Relaxed surfaces of AgAsSe (Pnma)

Miller indices refer to the conventional cell with roughly a = 12.7 Å, b = 3.9 Å, c = 6.2 Å. A slab's termination, or an adsorbate's site, needn't be the most stable one. Unless it was free, the lattice is the bulk crystal's, which may come from another functional.

A (100) slab (4 Ag, 4 As and 4 Se atoms), relaxed in r2SCAN+rVV10:
12
Lattice="3.9454 0 0 0 6.1943 0 0 0 24.495" pbc="T T F"
Se 0.986 1.768 7.089
Ag 2.959 3.341 7.724
As 2.959 5.477 9.038
As 0.986 0.876 9.266
Ag 0.986 2.696 11.072
Se 2.959 4.435 11.164
Se 0.986 1.338 13.331
Ag 2.959 5.793 13.423
As 2.959 3.974 15.229
As 0.986 2.38 15.457
Ag 0.986 0.244 16.771
Se 2.959 4.865 17.406

A (010) slab (12 Ag, 12 As and 12 Se atoms), relaxed in r2SCAN+rVV10 with the first 12 atoms held:
36
Lattice="6.1943 0 0 0 12.3194 0 0 0 24.2634" pbc="T T F"
Se 4.946 1.968 11.145
Ag 3.581 4.217 11.145
As 5.403 6.01 11.145
Se 4.345 8.127 11.145
Ag 5.711 10.377 11.145
As 3.889 12.17 11.145
As 2.306 0.15 13.118
Ag 0.484 1.942 13.118
Se 1.849 4.192 13.118
As 0.791 6.31 13.118
Ag 2.613 8.102 13.118
Se 1.248 10.352 13.118
Se 5.01 1.666 6.99
Se 4.282 7.826 6.99
As 5.541 5.905 7.375
As 3.751 12.065 7.375
Ag 4.173 3.857 8.14
Ag 5.118 10.016 8.14
Ag 0.351 2.024 9.062
Ag 2.746 8.184 9.062
As 2.265 0.229 9.21
Se 1.806 4.204 9.159
As 0.832 6.388 9.21
Se 1.292 10.363 9.159
Se 4.903 1.956 15.105
As 5.362 5.931 15.054
Se 4.389 8.116 15.105
As 3.929 12.091 15.054
Ag 3.449 4.136 15.202
Ag 5.843 10.295 15.202
Ag 1.076 2.303 16.123
Ag 2.021 8.463 16.123
As 2.444 0.254 16.889
As 0.654 6.414 16.889
Se 1.912 4.493 17.273
Se 1.185 10.653 17.273
